Relaxed structures from a DFT study of Fe on Pt's site in Pt (Fm-3m)

They can include metastable forms and reference structures, such as a clean host or a free molecule. Learned potentials proposed many of the starting structures, and made any amorphous part.

A periodic cell (FePt107, net moment 3.8 μB), relaxed in PBEsol:
108
Lattice="0 0 11.7532 11.7532 0 0 0 11.7532 0" pbc="T T T"
Pt 5.904 0.003 1.926
Pt 9.763 0.003 1.926
Pt 7.833 1.932 1.925
Pt 3.926 1.954 1.948
Pt 11.741 1.955 1.948
Pt 5.882 3.91 1.948
Pt 9.785 3.911 1.948
Pt 5.882 7.849 1.948
Pt 9.785 7.849 1.948
Pt 3.926 9.805 1.948
Pt 7.833 9.827 1.926
Pt 11.741 9.805 1.948
Pt 1.957 0.003 1.958
Pt 1.957 3.918 1.955
Pt 3.919 5.88 1.955
Pt 7.833 5.88 1.958
Pt 11.748 5.88 1.955
Pt 1.957 7.842 1.956
Pt 3.916 0.003 3.914
Pt 7.834 0.003 3.918
Pt 11.751 0.003 3.914
Pt 1.957 1.963 3.911
Pt 5.882 1.955 3.904
Pt 9.785 1.955 3.904
Pt 3.92 3.917 3.91
Pt 7.833 3.921 3.913
Pt 11.747 3.917 3.91
Pt 1.956 5.88 3.913
Pt 5.874 5.88 3.911
Pt 9.792 5.88 3.911
Pt 3.92 7.843 3.91
Pt 7.833 7.839 3.913
Pt 11.747 7.843 3.91
Pt 1.957 9.797 3.911
Pt 5.882 9.805 3.904
Pt 9.785 9.805 3.904
Pt 1.957 0.004 5.873
Pt 5.872 0.003 5.873
Pt 9.796 0.003 5.873
Pt 3.919 1.963 5.873
Pt 7.834 1.965 5.873
Pt 11.748 1.963 5.873
Pt 1.957 3.92 5.873
Pt 5.874 3.918 5.873
Pt 9.792 3.918 5.873
Pt 3.917 5.88 5.873
Pt 7.833 5.88 5.873
Pt 11.75 5.88 5.873
Pt 1.957 7.84 5.873
Pt 5.874 7.842 5.873
Pt 9.792 7.842 5.873
Pt 3.919 9.797 5.873
Pt 7.833 9.794 5.873
Pt 11.748 9.797 5.873
Pt 3.916 0.004 7.832
Pt 7.833 0.003 7.828
Pt 11.75 0.003 7.832
Pt 1.957 1.963 7.835
Pt 5.882 1.955 7.842
Pt 9.785 1.955 7.842
Pt 3.92 3.917 7.836
Pt 7.833 3.921 7.832
Pt 11.747 3.917 7.836
Pt 1.957 5.88 7.833
Pt 5.874 5.88 7.835
Pt 9.792 5.88 7.835
Pt 3.92 7.843 7.836
Pt 7.833 7.839 7.832
Pt 11.747 7.843 7.836
Pt 1.957 9.797 7.835
Pt 5.882 9.805 7.842
Pt 9.785 9.805 7.842
Pt 1.956 0.003 9.787
Pt 5.904 0.003 9.82
Pt 9.762 0.003 9.82
Pt 7.833 1.933 9.82
Pt 3.926 1.955 9.798
Pt 11.74 1.955 9.798
Pt 1.957 3.918 9.791
Pt 5.882 3.911 9.798
Pt 9.785 3.911 9.798
Pt 3.919 5.88 9.791
Pt 7.833 5.88 9.788
Pt 11.748 5.88 9.791
Pt 1.957 7.842 9.79
Pt 5.882 7.849 9.798
Pt 9.785 7.849 9.798
Pt 3.926 9.805 9.798
Pt 7.833 9.827 9.82
Pt 11.74 9.805 9.798
Pt 0.002 0.003 11.749
Pt 3.911 0.003 11.749
Fe 7.832 0.001 11.749
Pt 5.904 1.933 11.75
Pt 9.763 1.932 11.75
Pt 1.956 1.965 11.749
Pt 3.916 3.92 11.75
Pt 7.833 3.925 11.75
Pt 11.751 3.921 11.75
Pt 1.957 5.88 11.75
Pt 5.871 5.88 11.75
Pt 9.795 5.88 11.75
Pt 3.916 7.839 11.75
Pt 7.833 7.835 11.749
Pt 11.751 7.839 11.75
Pt 1.957 9.795 11.749
Pt 5.903 9.827 11.749
Pt 9.763 9.827 11.749

A periodic cell (FePt107, net moment 5.5 μB), relaxed in PBEsol:
108
Lattice="0 0 11.7532 11.7532 0 0 0 11.7532 0" pbc="T T T"
Pt 0.007 0 0
Pt 3.91 0 0
Fe 7.836 0 0
Pt 5.908 1.928 0
Pt 9.763 1.928 0
Pt 1.959 1.963 0
Pt 0.001 3.919 0
Pt 3.917 3.919 0
Pt 7.836 3.925 0
Pt 1.959 5.877 0
Pt 5.872 5.877 0
Pt 9.799 5.877 0
Pt 0.001 7.834 0
Pt 3.917 7.834 0
Pt 7.836 7.828 0
Pt 1.959 9.79 0
Pt 5.908 9.826 0
Pt 9.763 9.826 0
Pt 5.908 0 1.928
Pt 9.763 0 1.928
Pt 7.836 1.928 1.928
Pt 7.836 9.826 1.928
Pt 1.959 0 1.963
Pt 3.929 1.95 1.95
Pt 11.742 1.95 1.95
Pt 1.959 3.915 1.96
Pt 5.885 3.906 1.95
Pt 9.786 3.906 1.95
Pt 3.921 5.877 1.96
Pt 7.836 5.877 1.963
Pt 11.75 5.877 1.96
Pt 1.959 7.839 1.96
Pt 5.885 7.847 1.95
Pt 9.786 7.847 1.95
Pt 3.929 9.803 1.95
Pt 11.742 9.803 1.95
Pt 0.001 0 3.919
Pt 3.917 0 3.919
Pt 7.836 0 3.925
Pt 1.959 1.96 3.915
Pt 5.885 1.95 3.906
Pt 9.786 1.95 3.906
Pt 3.924 3.912 3.912
Pt 7.836 3.919 3.919
Pt 11.747 3.912 3.912
Pt 1.959 5.877 3.917
Pt 5.876 5.877 3.915
Pt 9.795 5.877 3.915
Pt 3.924 7.842 3.912
Pt 7.836 7.834 3.919
Pt 11.747 7.842 3.912
Pt 1.959 9.793 3.915
Pt 5.885 9.803 3.906
Pt 9.786 9.803 3.906
Pt 1.959 0 5.877
Pt 5.872 0 5.877
Pt 9.799 0 5.877
Pt 3.921 1.96 5.877
Pt 7.836 1.963 5.877
Pt 11.75 1.96 5.877
Pt 1.959 3.917 5.877
Pt 5.876 3.915 5.877
Pt 9.795 3.915 5.877
Pt 3.919 5.877 5.877
Pt 7.836 5.877 5.877
Pt 11.752 5.877 5.877
Pt 1.959 7.837 5.877
Pt 5.876 7.839 5.877
Pt 9.795 7.839 5.877
Pt 3.921 9.793 5.877
Pt 7.836 9.79 5.877
Pt 11.75 9.793 5.877
Pt 0.001 0 7.834
Pt 3.917 0 7.834
Pt 7.836 0 7.828
Pt 1.959 1.96 7.839
Pt 5.885 1.95 7.847
Pt 9.786 1.95 7.847
Pt 3.924 3.912 7.842
Pt 7.836 3.919 7.834
Pt 11.747 3.912 7.842
Pt 1.959 5.877 7.837
Pt 5.876 5.877 7.839
Pt 9.795 5.877 7.839
Pt 3.924 7.842 7.842
Pt 7.836 7.834 7.834
Pt 11.747 7.842 7.842
Pt 1.959 9.793 7.839
Pt 5.885 9.803 7.847
Pt 9.786 9.803 7.847
Pt 1.959 0 9.79
Pt 5.908 0 9.826
Pt 9.763 0 9.826
Pt 7.836 1.928 9.826
Pt 3.929 1.95 9.803
Pt 11.742 1.95 9.803
Pt 1.959 3.915 9.793
Pt 5.885 3.906 9.803
Pt 9.786 3.906 9.803
Pt 3.921 5.877 9.793
Pt 7.836 5.877 9.79
Pt 11.75 5.877 9.793
Pt 1.959 7.839 9.793
Pt 5.885 7.847 9.803
Pt 9.786 7.847 9.803
Pt 3.929 9.803 9.803
Pt 7.836 9.826 9.826
Pt 11.742 9.803 9.803

A periodic cell (FePt107, net moment 33 μB), relaxed in r2SCAN:
108
Lattice="0 0 11.821 11.821 0 0 0 11.821 0" pbc="T T T"
Pt 0.01 0 0
Pt 3.931 0 0
Fe 7.881 0 0
Pt 5.944 1.937 0
Pt 9.818 1.937 0
Pt 1.97 1.975 0
Pt 0.004 3.944 0
Pt 3.936 3.944 0
Pt 7.881 3.95 0
Pt 1.97 5.91 0
Pt 5.906 5.91 0
Pt 9.856 5.91 0
Pt 0.004 7.877 0
Pt 3.936 7.877 0
Pt 7.881 7.871 0
Pt 1.97 9.846 0
Pt 5.944 9.884 0
Pt 9.818 9.884 0
Pt 5.944 0 1.937
Pt 9.818 0 1.937
Pt 7.881 1.937 1.937
Pt 7.881 9.884 1.937
Pt 1.97 0 1.975
Pt 3.953 1.96 1.96
Pt 11.808 1.96 1.96
Pt 1.97 3.937 1.972
Pt 5.92 3.928 1.96
Pt 9.841 3.928 1.96
Pt 3.944 5.91 1.972
Pt 7.881 5.91 1.975
Pt 11.818 5.91 1.972
Pt 1.97 7.884 1.972
Pt 5.92 7.893 1.96
Pt 9.841 7.893 1.96
Pt 3.953 9.861 1.96
Pt 11.808 9.861 1.96
Pt 0.004 0 3.944
Pt 3.936 0 3.944
Pt 1.97 1.972 3.937
Pt 5.92 1.96 3.928
Pt 9.841 1.96 3.928
Pt 3.947 3.933 3.933
Pt 7.881 3.944 3.944
Pt 11.814 3.933 3.933
Pt 1.97 5.91 3.939
Pt 5.909 5.91 3.937
Pt 9.853 5.91 3.937
Pt 3.947 7.888 3.933
Pt 7.881 7.877 3.944
Pt 11.814 7.888 3.933
Pt 1.97 9.849 3.937
Pt 5.92 9.861 3.928
Pt 9.841 9.861 3.928
Pt 7.881 0 3.95
Pt 1.97 0 5.91
Pt 5.906 0 5.91
Pt 9.856 0 5.91
Pt 3.944 1.972 5.91
Pt 7.881 1.975 5.91
Pt 11.818 1.972 5.91
Pt 1.97 3.939 5.91
Pt 5.909 3.937 5.91
Pt 9.853 3.937 5.91
Pt -0.001 5.91 5.91
Pt 3.942 5.91 5.91
Pt 7.881 5.91 5.91
Pt 1.97 7.882 5.91
Pt 5.909 7.884 5.91
Pt 9.853 7.884 5.91
Pt 3.944 9.849 5.91
Pt 7.881 9.846 5.91
Pt 11.818 9.849 5.91
Pt 0.004 0 7.877
Pt 3.936 0 7.877
Pt 7.881 0 7.871
Pt 1.97 1.972 7.884
Pt 5.92 1.96 7.893
Pt 9.841 1.96 7.893
Pt 3.947 3.933 7.888
Pt 7.881 3.944 7.877
Pt 11.814 3.933 7.888
Pt 1.97 5.91 7.882
Pt 5.909 5.91 7.884
Pt 9.853 5.91 7.884
Pt 3.947 7.888 7.888
Pt 7.881 7.877 7.877
Pt 11.814 7.888 7.888
Pt 1.97 9.849 7.884
Pt 5.92 9.861 7.893
Pt 9.841 9.861 7.893
Pt 1.97 0 9.846
Pt 1.97 3.937 9.849
Pt 3.944 5.91 9.849
Pt 7.881 5.91 9.846
Pt 11.818 5.91 9.849
Pt 1.97 7.884 9.849
Pt 5.944 0 9.884
Pt 9.818 0 9.884
Pt 7.881 1.937 9.884
Pt 3.953 1.96 9.861
Pt 11.808 1.96 9.861
Pt 5.92 3.928 9.861
Pt 9.841 3.928 9.861
Pt 5.92 7.893 9.861
Pt 9.841 7.893 9.861
Pt 3.953 9.861 9.861
Pt 7.881 9.884 9.884
Pt 11.808 9.861 9.861

A periodic cell (FePt107, net moment 7.3 μB), relaxed in RPBE:
108
Lattice="0 0 11.9768 11.9768 0 0 0 11.9768 0" pbc="T T T"
Pt 0.009 0 0
Pt 3.983 0 0
Fe 7.985 0 0
Pt 1.996 2.001 0
Pt 6.021 1.964 0
Pt 9.948 1.964 0
Pt 0.002 3.995 0
Pt 3.99 3.995 0
Pt 7.985 4.001 0
Pt 1.996 5.988 0
Pt 5.983 5.988 0
Pt 9.986 5.988 0
Pt 0.002 7.982 0
Pt 3.99 7.982 0
Pt 7.985 7.976 0
Pt 1.996 9.976 0
Pt 6.021 10.013 0
Pt 9.948 10.013 0
Pt 1.996 0 2.001
Pt 6.021 0 1.964
Pt 9.948 0 1.964
Pt 4.005 1.987 1.987
Pt 7.985 1.964 1.964
Pt 11.964 1.987 1.987
Pt 1.996 3.989 1.998
Pt 5.998 3.98 1.987
Pt 9.971 3.98 1.987
Pt 3.996 5.988 1.998
Pt 7.985 5.988 2.001
Pt 11.973 5.988 1.998
Pt 1.996 7.988 1.998
Pt 5.998 7.997 1.987
Pt 9.971 7.997 1.987
Pt 4.005 9.99 1.987
Pt 7.985 10.013 1.964
Pt 11.964 9.99 1.987
Pt 0.002 0 3.995
Pt 3.99 0 3.995
Pt 7.985 0 4.001
Pt 1.996 1.998 3.989
Pt 5.998 1.987 3.98
Pt 9.971 1.987 3.98
Pt 3.999 3.986 3.986
Pt 7.985 3.995 3.995
Pt 11.97 3.986 3.986
Pt 1.996 5.988 3.991
Pt 5.987 5.988 3.989
Pt 9.982 5.988 3.989
Pt 3.999 7.991 3.986
Pt 7.985 7.982 3.995
Pt 11.97 7.991 3.986
Pt 1.996 9.979 3.989
Pt 5.998 9.99 3.98
Pt 9.971 9.99 3.98
Pt 1.996 0 5.988
Pt 5.983 0 5.988
Pt 9.986 0 5.988
Pt 3.996 1.998 5.988
Pt 7.985 2.001 5.988
Pt 11.973 1.998 5.988
Pt 1.996 3.991 5.988
Pt 5.987 3.989 5.988
Pt 9.982 3.989 5.988
Pt -0.001 5.988 5.988
Pt 3.993 5.988 5.988
Pt 7.985 5.988 5.988
Pt 1.996 7.986 5.988
Pt 5.987 7.988 5.988
Pt 9.982 7.988 5.988
Pt 3.996 9.979 5.988
Pt 7.985 9.976 5.988
Pt 11.973 9.979 5.988
Pt 0.002 0 7.982
Pt 3.99 0 7.982
Pt 7.985 0 7.976
Pt 1.996 1.998 7.988
Pt 5.998 1.987 7.997
Pt 9.971 1.987 7.997
Pt 3.999 3.986 7.991
Pt 7.985 3.995 7.982
Pt 11.97 3.986 7.991
Pt 1.996 5.988 7.986
Pt 5.987 5.988 7.988
Pt 9.982 5.988 7.988
Pt 3.999 7.991 7.991
Pt 7.985 7.982 7.982
Pt 11.97 7.991 7.991
Pt 1.996 9.979 7.988
Pt 5.998 9.99 7.997
Pt 9.971 9.99 7.997
Pt 1.996 0 9.976
Pt 6.021 0 10.013
Pt 9.948 0 10.013
Pt 4.005 1.987 9.99
Pt 7.985 1.964 10.013
Pt 11.964 1.987 9.99
Pt 1.996 3.989 9.979
Pt 5.998 3.98 9.99
Pt 9.971 3.98 9.99
Pt 3.996 5.988 9.979
Pt 7.985 5.988 9.976
Pt 11.973 5.988 9.979
Pt 1.996 7.988 9.979
Pt 5.998 7.997 9.99
Pt 9.971 7.997 9.99
Pt 4.005 9.99 9.99
Pt 7.985 10.013 10.013
Pt 11.964 9.99 9.99
